Relaxed point defects in BaHfN2 (P4/nmm)

Each is one defect in a periodic cell, named by the atoms that it adds and removes. Nearby atoms may have rearranged, and its site needn't be the most stable one. Unless it was free, the lattice is the bulk crystal's, which may come from another functional.

Ba in place of one N atom (Ba17Hf16N31, charge +3), relaxed in r2SCAN:
64
Lattice="-8.2648 -8.2648 0 8.2648 -8.2648 0 0 -8.2648 8.3941" pbc="T T T"
N -5.148 -11.372 0.019
N 3.116 -11.357 0.019
N -5.057 -7.232 0.04
N 3.013 -7.232 0.019
N 1.099 -13.48 0.142
N -7.166 -9.248 0.141
N -1.002 -7.232 0.126
N -3.127 -13.487 0.155
N 5.138 -9.241 0.155
Hf 3.221 -13.406 0.685
Hf -1.022 -9.36 0.715
Hf -5.044 -9.322 0.685
Hf 3.015 -9.314 0.692
Hf 3.015 -5.15 0.692
Hf -1.022 -5.104 0.715
Hf -1.011 -13.489 0.778
Hf 7.254 -9.239 0.779
Ba -3.628 -15.497 2.708
Ba 1.657 -15.498 2.669
N -5.303 -13.439 2.66
N 3.281 -13.433 2.658
N -1.022 -9.377 2.681
N -4.983 -9.296 2.658
N 2.963 -9.289 2.66
N -1.02 -5.086 2.681
N -1 -17.592 2.763
N -1 -13.402 2.762
Ba -3.088 -11.396 2.929
Ba 1.062 -11.378 2.945
Ba -7.203 -11.348 2.947
Ba 5.178 -11.333 2.929
Ba -2.932 -7.231 2.928
Ba 0.928 -7.232 2.961
Ba -0.986 -15.498 4.21
Ba 3.18 -17.629 5.471
Ba 7.274 -13.559 5.497
Ba -5.131 -13.43 5.483
Ba 3.181 -13.365 5.471
Ba 3.132 -9.298 5.483
Ba -0.989 -9.168 5.498
Ba -1.064 -18.149 5.711
N -3.081 -15.497 5.679
Ba -1.065 -12.845 5.711
N 1.05 -19.783 5.768
N 5.097 -15.498 5.754
N 5.153 -11.539 5.773
N -3.111 -11.189 5.774
N 1.05 -11.212 5.767
N 1.111 -7.231 5.759
Hf 1.069 -19.726 7.736
Hf -7.165 -15.496 7.722
Hf -3.023 -15.497 7.656
Hf 5.14 -15.497 7.723
Hf 1.07 -11.267 7.736
Hf -3.1 -19.737 7.751
Hf 0.97 -15.497 7.777
Hf -3.1 -11.256 7.752
N -3.025 -17.611 8.282
N 0.993 -17.588 8.28
N 7.25 -15.497 8.337
N -3.025 -13.382 8.282
N 0.993 -13.404 8.279
N -1.017 -19.716 8.389
N -1.016 -11.277 8.389

Ba in place of one N atom (Ba17Hf16N31, charge +5), loosely relaxed in r2SCAN:
64
Lattice="-8.2648 -8.2648 0 8.2648 -8.2648 0 0 -8.2648 8.3941" pbc="T T T"
N 1.101 -13.594 0.035
N -3.119 -13.394 0.005
N -1.035 -11.363 0.023
N 1.051 -9.332 -0.001
N 5.146 -9.334 0.005
N -7.164 -9.133 0.035
N -3.172 -9.129 0.022
N 3.099 -7.232 0.026
N -3.171 -5.334 0.021
N -1.035 -3.101 0.023
N 3.098 -11.383 0.076
N -5.166 -11.345 0.076
N -0.868 -7.231 0.128
N 7.065 -7.232 0.164
Hf -0.965 -9.327 0.744
Hf 3.096 -9.292 0.739
Hf 3.096 -5.171 0.739
Hf -0.965 -5.135 0.745
Hf -1.107 -13.396 0.756
Hf 3.099 -13.294 0.782
Hf -5.167 -9.434 0.783
Hf 7.158 -9.332 0.757
N -1.051 -17.633 2.696
N -5.165 -13.462 2.691
N -1.051 -13.36 2.695
N 3.103 -13.364 2.726
N -5.162 -9.365 2.727
N -1.011 -9.355 2.683
N 3.1 -9.266 2.691
N -1.01 -5.108 2.684
Ba -3.128 -15.496 2.922
Ba 0.936 -15.496 2.933
Ba 0.954 -11.406 2.898
Ba 5.238 -11.409 2.888
Ba -7.31 -11.322 2.896
Ba -3.026 -11.318 2.888
Ba -3.007 -7.232 2.933
Ba 1.058 -7.232 2.92
Ba -5.157 -12.715 5.158
Ba 3.107 -10.013 5.159
Ba -0.967 -17.608 5.411
Ba -0.967 -13.385 5.409
Ba 7.176 -13.386 5.406
Ba -1.089 -9.342 5.403
Ba 3.109 -17.414 5.46
Ba 3.108 -13.579 5.46
N 1.018 -19.567 5.748
N -2.834 -15.497 5.653
N 1.045 -15.496 5.719
N 5.156 -15.496 5.731
N 1.018 -11.427 5.749
N 5.179 -11.441 5.746
N -3.084 -11.288 5.746
N 0.756 -7.232 5.674
Ba -5.175 -15.496 6.465
Hf -3.089 -19.641 7.693
Hf 1.026 -19.62 7.696
Hf -7.687 -15.496 7.673
Hf -2.651 -15.497 7.653
Hf 1.092 -15.496 7.683
Hf 5.112 -15.496 7.694
Hf -3.089 -11.352 7.694
Hf 1.026 -11.373 7.698
N 1.051 -13.396 8.393

Ba in place of one N atom (Ba17Hf16N31, charge -1), loosely relaxed in r2SCAN:
64
Lattice="-8.2648 -8.2648 0 8.2648 -8.2648 0 0 -8.2648 8.3941" pbc="T T T"
N 1.084 -9.323 0.253
N 1.084 -5.141 0.254
N 3.137 -7.232 0.439
Hf 3.112 -13.425 0.638
Hf -5.152 -9.303 0.638
Hf -1.06 -13.401 0.664
Hf -1.027 -9.275 0.723
Hf 7.204 -9.327 0.664
Hf -1.027 -5.189 0.723
Hf 3.137 -9.36 0.847
Hf 3.138 -5.104 0.847
Ba 1.097 -15.498 2.434
N -1.076 -17.616 2.616
N -1.073 -13.377 2.615
N 3.116 -13.432 2.597
N -5.145 -9.296 2.598
N -1.079 -9.265 2.696
N -1.076 -5.198 2.696
N -5.089 -13.303 2.81
N 3.179 -9.425 2.81
Ba 5.142 -11.457 2.899
Ba -3.122 -11.277 2.899
Ba -3.034 -15.494 2.958
Ba 1.019 -11.44 2.966
Ba -7.246 -11.284 2.965
Ba -3.193 -7.228 2.979
Ba 1.016 -7.234 2.972
Ba 0.756 -15.501 5.308
Ba -1.247 -17.795 5.372
Ba 3.111 -17.63 5.409
Ba 3.119 -13.361 5.407
Ba -1.254 -13.197 5.37
Ba 7.196 -13.46 5.463
Ba -5.183 -13.403 5.484
Ba -1.062 -9.268 5.463
Ba 3.076 -9.325 5.484
N 0.985 -19.635 5.736
N -3.173 -15.498 5.687
N 0.985 -11.363 5.737
N 5.136 -11.432 5.693
N -3.13 -11.292 5.692
N 1.003 -7.23 5.671
N 5.163 -15.499 5.766
Hf -7.25 -15.497 7.618
Hf -3.079 -15.496 7.647
Hf -3.11 -19.641 7.671
Hf 1.029 -19.606 7.704
Hf 5.135 -15.497 7.729
Hf -3.11 -11.352 7.671
Hf 1.029 -11.388 7.705
Hf 1.234 -15.497 8.038
N 1.026 -21.689 8.342
N -3.09 -17.563 8.332
N -5.175 -15.497 8.328
N -3.09 -13.43 8.332
N 1.026 -9.305 8.343
N -1.043 -19.603 8.364
N 3.111 -19.634 8.374
N 5.152 -17.575 8.381
N -0.99 -15.497 8.361
N 7.206 -15.497 8.361
N 5.152 -13.419 8.38
N -1.044 -11.39 8.364
N 3.111 -11.36 8.374

Ba in place of one N atom (Ba17Hf16N31, charge +4, atomic moments summing to 0.4 μB), relaxed in r2SCAN:
64
Lattice="-8.2648 -8.2648 0 8.2648 -8.2648 0 0 -8.2648 8.3941" pbc="T T T"
N -1.018 -11.459 0.003
N -5.149 -11.377 0.018
N 3.116 -11.352 0.019
N -5.053 -7.232 0.029
N -1.018 -3.005 0.003
N 1.101 -13.485 0.132
N -7.164 -9.243 0.131
N -0.993 -7.232 0.13
N 2.993 -7.232 0.065
N -3.13 -13.493 0.176
N 5.134 -9.235 0.176
Hf 3.226 -13.401 0.674
Hf -1.027 -9.368 0.716
Hf -5.039 -9.328 0.674
Hf 3.018 -9.317 0.711
Hf -1.026 -5.096 0.715
Hf 3.018 -5.146 0.711
Hf -1.007 -13.502 0.779
Hf 7.258 -9.226 0.778
Ba 1.652 -15.497 2.579
N 3.281 -13.435 2.649
N -4.983 -9.293 2.649
Ba -3.586 -15.496 2.727
N -5.299 -13.438 2.677
N -1.024 -9.384 2.679
N 2.966 -9.29 2.676
N -1.023 -5.079 2.678
N -0.993 -17.542 2.768
N -0.992 -13.451 2.769
Ba -3.087 -11.395 2.914
Ba 5.178 -11.335 2.914
Ba -2.935 -7.231 2.938
Ba 1.055 -11.385 2.951
Ba -7.21 -11.343 2.951
Ba 0.938 -7.233 2.971
Ba -0.911 -15.497 4.251
Ba 3.194 -17.657 5.46
Ba 7.279 -13.575 5.491
Ba -5.138 -13.429 5.483
Ba 3.196 -13.337 5.46
Ba 3.126 -9.3 5.483
Ba -0.984 -9.154 5.492
Ba -1.125 -18.184 5.707
N -3.024 -15.497 5.679
Ba -1.126 -12.81 5.706
N 1.12 -7.231 5.737
N 1.036 -19.765 5.767
N 5.048 -15.497 5.764
N 5.144 -11.57 5.776
N -3.121 -11.158 5.776
N 1.036 -11.229 5.766
Hf 1.066 -19.726 7.735
Hf -7.159 -15.496 7.699
Hf -3.015 -15.497 7.657
Hf 5.13 -15.497 7.73
Hf 1.066 -11.267 7.734
Hf -3.103 -19.752 7.762
Hf 0.979 -15.497 7.811
Hf -3.103 -11.241 7.762
N -3.021 -17.618 8.271
N 0.993 -17.578 8.272
N 7.247 -15.497 8.302
N -3.021 -13.375 8.271
N 0.993 -13.414 8.272

Ba in place of one Hf atom (Ba17Hf15N32, charge -1, atomic moments summing to 0.8 μB), loosely relaxed in r2SCAN:
64
Lattice="-8.2648 -8.2648 0 8.2648 -8.2648 0 0 -8.2648 8.3941" pbc="T T T"
N 1.025 -9.456 0.343
N 3.243 -7.233 0.293
N -1.205 -7.233 0.401
N 1.025 -5.009 0.354
Hf -1.052 -13.418 0.673
Hf 3.114 -13.413 0.674
Hf -5.15 -9.32 0.674
Hf 7.211 -9.315 0.674
Hf -1.062 -9.333 0.818
Hf 3.111 -9.309 0.794
Hf 3.113 -5.157 0.796
Hf -1.064 -5.134 0.822
N -1.054 -17.585 2.646
Ba 1.028 -15.496 2.602
N -1.055 -13.413 2.644
N 3.13 -13.399 2.644
N -5.136 -9.334 2.644
N -5.097 -13.389 2.78
N -1.092 -9.385 2.797
N 3.16 -9.342 2.778
Ba 1.014 -7.233 2.752
N -1.099 -5.082 2.8
Ba -3.121 -15.5 2.909
Ba -7.246 -11.363 2.901
Ba -3.111 -11.368 2.885
Ba 1.019 -11.373 2.903
Ba 5.154 -11.359 2.884
Ba -3.122 -7.235 2.898
N 1.147 -15.513 4.966
Ba -1.089 -17.64 5.361
Ba 3.158 -17.608 5.374
Ba -1.092 -13.356 5.358
Ba 3.157 -13.389 5.372
Ba -5.183 -13.444 5.495
Ba 7.239 -13.435 5.501
Ba -1.029 -9.295 5.499
Ba 3.085 -9.286 5.495
N 1.055 -19.529 5.744
N 5.113 -15.499 5.732
N 1.053 -11.478 5.748
N -3.09 -11.382 5.676
N 5.171 -11.355 5.674
N 1.044 -7.235 5.676
N -2.914 -15.5 5.764
Ba 0.979 -15.493 7.377
Hf -7.228 -15.499 7.645
Hf -3.098 -19.633 7.66
Hf 1.035 -19.613 7.73
Hf -3.072 -15.499 7.746
Hf 5.154 -15.498 7.718
Hf -3.098 -11.364 7.662
Hf 1.035 -11.386 7.734
N -3.09 -21.68 8.376
N 1.035 -21.699 8.37
N -5.147 -19.627 8.378
N -1.055 -19.642 8.376
N 3.117 -19.635 8.378
N -3.107 -17.589 8.383
N 5.174 -17.581 8.376
N -5.165 -15.499 8.365
N 7.234 -15.499 8.37
N -3.107 -13.408 8.384
N -1.056 -11.355 8.378
N 1.034 -9.299 8.37

Hf in place of one N atom (Ba16Hf17N31, charge +1), relaxed in r2SCAN:
64
Lattice="-8.2648 -8.2648 0 8.2648 -8.2648 0 0 -8.2648 8.3941" pbc="T T T"
N -3.1 -13.423 0.013
N 1.031 -9.302 0.004
N 5.164 -9.305 0.014
N 3.095 -7.232 0.042
N 1.032 -5.161 0.004
N 1.011 -13.459 0.147
N -1.035 -11.362 0.141
N -7.253 -9.269 0.146
N -3.084 -9.265 0.146
N -3.084 -5.198 0.145
N -1.035 -3.101 0.141
Hf 3.094 -13.376 0.701
Hf -5.171 -9.352 0.701
Hf -1.016 -9.278 0.749
Hf 3.099 -9.316 0.689
Hf -1.016 -5.186 0.747
Hf 3.099 -5.148 0.689
Hf -1.053 -13.451 0.766
Hf 7.212 -9.277 0.764
N -5.179 -13.396 2.641
N 3.088 -9.332 2.641
N -1.06 -17.527 2.73
N -1.056 -13.465 2.733
N 3.108 -13.348 2.692
N -5.153 -9.38 2.692
N -1.001 -9.262 2.717
N -0.998 -5.201 2.714
Ba -3.15 -15.494 2.899
Ba 1.021 -15.5 2.918
Ba 0.97 -11.427 2.868
Ba 5.224 -11.448 2.861
Ba -7.295 -11.296 2.873
Ba -3.041 -11.286 2.857
Ba -3.079 -7.229 2.91
Ba 1.108 -7.234 2.881
Ba -5.16 -12.624 5.248
Ba 3.103 -10.105 5.247
Ba -1.038 -17.55 5.479
Ba 3.103 -17.445 5.482
Ba 3.108 -13.548 5.482
Ba -1.043 -13.443 5.484
Ba 7.245 -13.444 5.46
Ba -1.015 -9.284 5.466
Hf -5.175 -15.497 5.712
N 1.089 -15.495 5.72
N 5.119 -15.499 5.733
N 0.886 -19.558 5.768
N -3.13 -15.498 5.752
N 0.887 -11.439 5.766
N 5.311 -11.442 5.771
N -2.954 -11.283 5.769
N 1.032 -7.231 5.756
Hf -3.051 -19.641 7.733
Hf 0.989 -19.618 7.733
Hf 1.043 -15.496 7.69
Hf 5.158 -15.497 7.701
Hf -3.05 -11.351 7.731
Hf 0.988 -11.375 7.731
Hf -7.271 -15.497 7.768
Hf -3.067 -15.496 7.772
N 3.097 -19.651 8.317
N -1.028 -15.497 8.329
N 3.096 -11.342 8.317
N 7.223 -15.496 8.382

Hf in place of one N atom (Ba16Hf17N31, charge +3, atomic moments summing to 1.1 μB), loosely relaxed in r2SCAN:
64
Lattice="-8.2648 -8.2648 0 8.2648 -8.2648 0 0 -8.2648 8.3941" pbc="T T T"
N -1.033 -11.368 0.059
N -1.033 -3.094 0.059
N -5.166 -11.541 0.224
N 3.099 -11.186 0.223
N -3.048 -13.534 0.297
N 0.977 -9.196 0.288
N 5.217 -9.193 0.296
N 0.977 -5.267 0.288
Hf -0.872 -13.442 0.7
Hf -1.197 -9.292 0.692
Hf 7.393 -9.285 0.7
Hf -1.195 -5.17 0.693
Hf 3.101 -13.262 0.773
Hf -5.165 -9.464 0.772
Hf 3.095 -9.116 0.915
Hf 3.095 -5.347 0.914
N -0.785 -17.562 2.673
N -0.784 -13.429 2.673
N 3.102 -13.288 2.749
N -5.164 -9.438 2.748
N -1.274 -9.306 2.662
N -1.274 -5.155 2.663
Ba -2.512 -15.495 2.781
Ba 0.463 -7.23 2.76
Ba 1.201 -15.496 2.982
N -5.164 -13.867 2.974
Ba -7.252 -11.379 3.019
Ba -3.075 -11.376 3.009
Ba 5.19 -11.351 3.008
Ba 1.015 -11.348 3.021
N 3.1 -8.859 2.974
Ba -3.209 -7.231 2.972
Hf -5.175 -15.495 4.269
Ba -1.024 -17.581 5.532
Ba 3.115 -17.426 5.548
N -3.489 -15.496 5.515
Ba 3.113 -13.566 5.548
Ba -1.024 -13.41 5.53
Ba 7.243 -13.419 5.519
Ba -1.022 -9.306 5.521
N 1.398 -7.231 5.52
N 0.923 -15.496 5.79
N 5.265 -15.495 5.794
Ba -5.153 -12.864 5.775
Ba 3.111 -9.862 5.775
N 1.016 -19.398 5.859
N 1.015 -11.593 5.86
N 5.181 -11.604 5.857
N -3.082 -11.123 5.858
Hf -7.053 -15.496 7.569
Hf -3.289 -15.497 7.575
Hf -3.082 -19.786 7.827
Hf 1.023 -19.477 7.829
Hf 0.944 -15.496 7.76
Hf 5.25 -15.496 7.761
Hf 1.023 -11.516 7.83
Hf -3.083 -11.206 7.827
N -3.232 -17.601 8.244
N -3.231 -13.391 8.244
N -0.855 -23.76 8.294
N 1.167 -21.662 8.261
N -1.215 -15.496 8.283
N 3.095 -15.496 8.311
N 1.166 -9.329 8.261

Hf in place of one N atom (Ba16Hf17N31, charge +5), relaxed in r2SCAN:
64
Lattice="-8.2648 -8.2648 0 8.2648 -8.2648 0 0 -8.2648 8.3941" pbc="T T T"
N 2.922 -7.232 0.032
N -1.021 -11.53 0.12
N -1.021 -2.935 0.12
N -3.142 -13.519 0.235
N 1.089 -13.53 0.227
N -7.175 -9.198 0.225
N 5.123 -9.209 0.234
N -0.991 -7.232 0.182
Hf 3.256 -13.434 0.653
Hf -1.017 -9.396 0.72
Hf -5.009 -9.294 0.652
Hf 2.971 -9.331 0.683
Hf -1.017 -5.069 0.721
Hf 2.971 -5.133 0.683
Hf -1.027 -13.606 0.837
Hf 7.238 -9.122 0.837
N 3.347 -13.433 2.624
N -4.918 -9.297 2.624
Ba 1.666 -15.496 2.728
N -5.38 -13.377 2.652
N -1.018 -9.427 2.684
N 2.888 -9.351 2.651
Ba 4.521 -7.23 2.744
N -1.017 -5.036 2.685
N -1.037 -17.131 2.902
N -1.036 -13.865 2.902
Ba -3.122 -11.365 2.935
Ba 5.141 -11.366 2.936
Ba 1.064 -11.379 2.953
Ba -7.203 -11.346 2.954
Ba -2.921 -7.23 2.95
Ba 0.893 -7.233 2.955
Hf -1.061 -15.498 4.103
Ba 3.165 -17.644 5.473
N -2.56 -15.498 5.519
Ba 7.254 -13.583 5.493
Ba -5.166 -13.386 5.489
Ba 3.168 -13.347 5.47
Ba 3.097 -9.343 5.489
Ba -1.008 -9.146 5.491
Ba -1.058 -18.136 5.682
Ba -1.06 -12.858 5.68
N 1.171 -7.231 5.737
N 1.034 -19.861 5.79
N 4.974 -15.497 5.768
N 5.183 -11.585 5.791
N -3.083 -11.142 5.791
N 1.034 -11.134 5.789
Hf -2.898 -15.497 7.573
Hf -7.128 -15.496 7.702
Hf 0.911 -15.497 7.705
Hf 5.073 -15.497 7.73
Hf -3.082 -19.765 7.767
Hf 1.046 -19.777 7.759
Hf -3.082 -11.228 7.767
Hf 1.045 -11.217 7.757
N -2.979 -17.604 8.2
N 0.961 -17.603 8.195
N 7.227 -15.496 8.24
N -2.979 -13.389 8.2
N 0.961 -13.39 8.194
N -4.98 -15.496 8.275
N -5.15 -19.615 8.39
N 3.115 -19.643 8.39

Hf in place of one N atom (Ba16Hf17N31, charge +7), loosely relaxed in r2SCAN:
64
Lattice="-8.2648 -8.2648 0 8.2648 -8.2648 0 0 -8.2648 8.3941" pbc="T T T"
N -3.03 -13.446 0.005
N -0.919 -11.409 0.01
N -3.194 -9.177 0.049
N 5.137 -9.379 0.06
N 3.061 -11.419 0.218
N 7.18 -7.343 0.154
N -1.061 -3.184 0.196
N -7.17 -9.375 0.33
N -3.158 -5.385 0.264
Hf -0.912 -9.237 0.49
Hf -1.033 -13.507 0.695
Hf 3.088 -9.283 0.723
Hf -1.018 -5.275 0.71
Hf 3.113 -5.231 0.709
Hf 3.137 -13.359 0.857
Hf -5.126 -9.623 0.918
Hf 7.11 -9.407 0.903
N -0.836 -9.182 2.425
N -5.234 -13.656 2.648
N -0.991 -13.466 2.634
Ba -2.451 -11.175 2.622
N 3.076 -9.301 2.687
N -0.996 -5.365 2.658
N 3.005 -13.535 2.79
Ba -7.528 -11.559 2.843
N -1.159 -17.685 2.854
N -4.956 -9.73 2.866
Ba -3.034 -7.259 2.927
Ba 0.936 -15.506 2.966
Ba 1.154 -11.305 2.991
Ba 5.074 -11.337 2.968
Ba 1.075 -7.266 2.983
Ba -3.276 -15.414 3.183
Ba -4.77 -11.93 4.428
Ba 7.009 -13.493 5.402
Ba -1.095 -9.322 5.396
Ba -0.858 -17.696 5.452
Ba 3.202 -17.217 5.53
Ba 3.114 -13.379 5.507
Ba -0.914 -13.339 5.45
Ba 3.073 -9.434 5.515
N 1.141 -15.42 5.596
N 5.251 -11.295 5.748
N 1.275 -20.374 5.794
N 5.221 -15.528 5.77
N 0.964 -11.31 5.8
N -2.784 -11.312 5.858
N 0.968 -7.263 5.856
N -4.213 -15.012 5.997
Hf -6.041 -14.03 6.121
Hf 1.093 -15.464 7.543
Hf -3.075 -15.447 7.63
Hf 1.124 -19.709 7.681
Hf -3.045 -19.648 7.683
Hf 5.164 -15.536 7.735
Hf -7.512 -15.796 7.839
Hf -3.06 -11.402 7.779
Hf 1.005 -11.411 7.758
N -1.049 -15.5 7.937
N 1.097 -17.611 8.049
N 1.348 -22.091 8.185
N 3.122 -15.514 8.324
N 1.042 -13.457 8.385
N 3.136 -11.435 8.373

Hf in place of one N atom (Ba16Hf17N31, charge -1, atomic moments summing to 1.2 μB), relaxed in r2SCAN:
64
Lattice="-8.2648 -8.2648 0 8.2648 -8.2648 0 0 -8.2648 8.3941" pbc="T T T"
N 1.023 -9.315 0.236
N -1.059 -7.232 0.187
N 1.023 -5.149 0.236
N 3.102 -7.232 0.293
Hf -1.074 -13.412 0.644
Hf 3.099 -13.41 0.646
Hf -5.166 -9.318 0.646
Hf 7.19 -9.317 0.645
Hf -1.06 -9.308 0.785
Hf 3.1 -9.319 0.797
Hf -1.06 -5.157 0.786
Hf 3.1 -5.145 0.797
Ba 1.014 -15.497 2.516
N -1.102 -17.609 2.595
N -1.101 -13.384 2.594
N 3.144 -13.366 2.596
N -5.12 -9.362 2.596
N -5.124 -13.369 2.769
N 3.143 -9.359 2.769
N -1.085 -9.337 2.759
N -1.084 -5.127 2.76
Ba -3.112 -11.361 2.894
Ba 5.153 -11.369 2.894
Ba -3.224 -7.23 2.945
Ba 1.015 -7.233 2.931
Ba -3.027 -15.496 2.958
Ba 1.016 -11.463 2.956
Ba -7.249 -11.264 2.955
Hf 1.084 -15.496 5.246
Ba -1.142 -17.656 5.44
Ba 3.213 -17.692 5.425
Ba -1.143 -13.337 5.439
Ba 3.215 -13.3 5.425
Ba -5.185 -13.436 5.484
Ba 7.23 -13.445 5.482
Ba -1.033 -9.283 5.482
Ba 3.078 -9.292 5.484
N 1.004 -19.615 5.732
N -3.121 -15.497 5.73
N 5.119 -15.498 5.733
N -3.105 -11.373 5.687
N 1.003 -11.38 5.733
N 5.159 -11.354 5.687
N 1.023 -7.231 5.674
Hf -7.249 -15.497 7.631
Hf -3.11 -19.623 7.669
Hf 1.02 -19.599 7.701
Hf -3.089 -15.497 7.701
Hf 5.113 -15.497 7.701
Hf -3.11 -11.371 7.669
Hf 1.019 -11.394 7.702
Hf 1.042 -15.497 7.982
N 1.013 -21.685 8.335
N 3.093 -19.621 8.346
N 5.135 -17.576 8.348
N -5.174 -15.497 8.338
N 7.198 -15.497 8.325
N 5.135 -13.418 8.347
N 3.093 -11.373 8.347
N 1.013 -9.309 8.335
N -1.059 -19.613 8.366
N -3.103 -17.568 8.368
N -3.103 -13.425 8.368
N -1.059 -11.381 8.367

Hf in place of one N atom (Ba16Hf17N31, charge -3), loosely relaxed in r2SCAN:
64
Lattice="-8.2648 -8.2648 0 8.2648 -8.2648 0 0 -8.2648 8.3941" pbc="T T T"
N 1.024 -9.319 0.219
N -1.061 -7.232 0.177
N 1.024 -5.146 0.219
N 3.107 -7.232 0.268
Hf -1.085 -13.398 0.637
Hf 3.105 -13.405 0.645
Hf -5.16 -9.323 0.645
Hf 7.18 -9.33 0.637
Hf -1.058 -9.309 0.785
Hf 3.1 -9.313 0.795
Hf -1.058 -5.156 0.785
Hf 3.1 -5.151 0.795
Ba 0.99 -15.497 2.486
N -1.132 -17.643 2.573
N -1.13 -13.348 2.572
N 3.162 -13.349 2.582
N -5.101 -9.378 2.582
N -5.126 -13.385 2.764
N -1.08 -9.34 2.755
N 3.143 -9.343 2.764
N -1.077 -5.123 2.756
Ba -3.118 -11.361 2.931
Ba 5.148 -11.371 2.934
Ba 1.017 -7.235 2.947
Ba -2.947 -15.493 3.022
Ba 1.018 -11.531 3.008
Ba -7.248 -11.192 3.008
Ba -3.286 -7.229 2.987
Hf 1.057 -15.494 5.17
Ba 3.147 -17.623 5.445
Ba 3.152 -13.371 5.444
Ba -1.076 -17.596 5.471
Ba -5.164 -13.418 5.472
Ba -1.082 -13.399 5.47
Ba 7.206 -13.422 5.47
Ba -1.052 -9.305 5.469
Ba 3.095 -9.309 5.472
N 1.013 -19.682 5.741
N -3.174 -15.499 5.744
N 5.198 -15.499 5.736
N -3.111 -11.373 5.674
N 5.153 -11.351 5.675
N 1.013 -11.317 5.742
N 1.023 -7.229 5.682
Hf -3.112 -19.621 7.645
Hf -7.251 -15.497 7.635
Hf -3.112 -11.372 7.644
Hf 1.023 -19.614 7.7
Hf -3.099 -15.497 7.703
Hf 5.131 -15.497 7.695
Hf 1.023 -11.38 7.701
Hf 1.038 -15.497 7.985
N 1.014 -21.686 8.344
N -1.057 -19.609 8.348
N 3.096 -19.62 8.347
N 5.133 -17.578 8.331
N -5.175 -15.497 8.339
N 7.2 -15.497 8.335
N 5.133 -13.415 8.33
N -1.057 -11.385 8.349
N 3.096 -11.374 8.347
N 1.014 -9.307 8.343
N -3.1 -17.568 8.368
N -3.1 -13.425 8.368

Hf in place of one N atom (Ba16Hf17N31, charge +2, atomic moments summing to 0.6 μB), relaxed in r2SCAN:
64
Lattice="-8.2648 -8.2648 0 8.2648 -8.2648 0 0 -8.2648 8.3941" pbc="T T T"
N -3.098 -13.428 0.03
N 1.032 -9.298 0.021
N 5.167 -9.3 0.03
N 3.099 -7.232 0.024
N 1.032 -5.165 0.021
N 1.027 -13.471 0.119
N -1.034 -11.362 0.133
N -7.237 -9.257 0.117
N -3.097 -9.254 0.119
N -3.096 -5.209 0.118
N -1.034 -3.101 0.133
Hf 3.096 -13.374 0.723
Hf -5.169 -9.354 0.723
Hf -1.015 -9.285 0.745
Hf 3.098 -9.304 0.707
Hf -1.015 -5.179 0.745
Hf 3.098 -5.159 0.708
Hf -1.053 -13.443 0.757
Hf 7.213 -9.285 0.757
N -1.049 -17.537 2.721
N -1.047 -13.456 2.722
N -5.178 -13.443 2.666
N 3.104 -13.334 2.699
N -5.158 -9.394 2.699
N -1.014 -9.269 2.71
N 3.09 -9.286 2.665
N -1.011 -5.195 2.709
Ba -3.118 -15.496 2.867
Ba 1.014 -15.499 2.931
Ba 0.947 -11.431 2.869
Ba 5.244 -11.443 2.86
Ba -7.318 -11.294 2.872
Ba -3.021 -11.29 2.86
Ba -3.076 -7.229 2.926
Ba 1.061 -7.235 2.858
Ba -5.162 -12.576 5.205
Ba 3.102 -10.151 5.204
Ba -1.039 -17.551 5.482
Ba 3.105 -17.429 5.487
Ba 3.109 -13.563 5.487
Ba -1.043 -13.441 5.483
Ba 7.246 -13.44 5.468
Ba -1.015 -9.289 5.469
Hf -5.172 -15.495 5.662
N 1.078 -15.494 5.721
N 5.132 -15.498 5.733
N 0.89 -19.544 5.772
N -3.141 -15.497 5.763
N 0.89 -11.452 5.772
N 5.306 -11.453 5.773
N -2.958 -11.272 5.773
N 1.05 -7.231 5.765
Hf -3.059 -19.646 7.732
Hf 0.996 -19.612 7.733
Hf 1.045 -15.496 7.689
Hf 5.159 -15.496 7.699
Hf 0.996 -11.381 7.732
Hf -3.059 -11.346 7.732
Hf -7.305 -15.496 7.773
Hf -3.032 -15.496 7.778
N 3.099 -19.646 8.345
N -1.023 -15.497 8.341
N 3.098 -11.346 8.346
N 7.221 -15.496 8.386

Hf in place of one N atom (Ba16Hf17N31, charge +6, atomic moments summing to 0.4 μB), relaxed in r2SCAN:
64
Lattice="-8.2648 -8.2648 0 8.2648 -8.2648 0 0 -8.2648 8.3941" pbc="T T T"
N -1.022 -11.533 0.114
N 2.907 -7.232 0.104
N -1.021 -2.931 0.114
N -3.149 -13.517 0.233
N 1.088 -13.535 0.221
N -7.176 -9.193 0.22
N 5.116 -9.212 0.233
N -0.973 -7.232 0.211
Hf 3.258 -13.435 0.647
Hf -5.006 -9.293 0.648
Hf -1.014 -9.404 0.725
Hf 2.974 -9.346 0.694
Hf -1.013 -5.06 0.725
Hf 2.973 -5.118 0.694
Hf -1.03 -13.61 0.817
Hf 7.235 -9.118 0.816
N 3.345 -13.446 2.62
N -4.923 -9.283 2.621
Ba 1.698 -15.495 2.722
N -5.382 -13.364 2.66
N -1.015 -9.441 2.687
N 2.881 -9.364 2.659
N -1.018 -5.023 2.686
Ba 4.49 -7.233 2.753
N -1.049 -17.121 2.886
N -1.051 -13.873 2.886
Ba -3.125 -11.358 2.922
Ba 5.138 -11.367 2.923
Ba 1.057 -11.389 2.956
Ba -7.21 -11.344 2.956
Ba -2.911 -7.234 2.961
Ba 0.885 -7.23 2.971
Hf -1.058 -15.497 4.054
Ba 3.191 -17.69 5.474
N -2.481 -15.497 5.537
Ba 7.265 -13.594 5.486
Ba -5.182 -13.383 5.487
Ba 3.187 -13.301 5.472
Ba 3.087 -9.347 5.486
Ba -1.005 -9.135 5.487
Ba -1.094 -18.156 5.671
Ba -1.092 -12.838 5.671
N 1.181 -7.233 5.729
N 1.028 -19.853 5.787
N 4.916 -15.495 5.779
N 5.194 -11.586 5.791
N -3.072 -11.145 5.791
N 1.027 -11.139 5.787
Hf -2.882 -15.497 7.589
Hf -7.124 -15.496 7.694
Hf 5.06 -15.497 7.737
Hf -3.08 -19.764 7.775
Hf 1.044 -19.78 7.754
Hf 0.93 -15.497 7.763
Hf -3.08 -11.229 7.775
Hf 1.044 -11.214 7.754
N -2.972 -17.602 8.205
N 0.965 -17.6 8.18
N 7.218 -15.496 8.215
N -2.972 -13.391 8.204
N 0.965 -13.393 8.18
N -4.976 -15.497 8.269
N -5.148 -19.61 8.383
N 3.117 -19.648 8.383
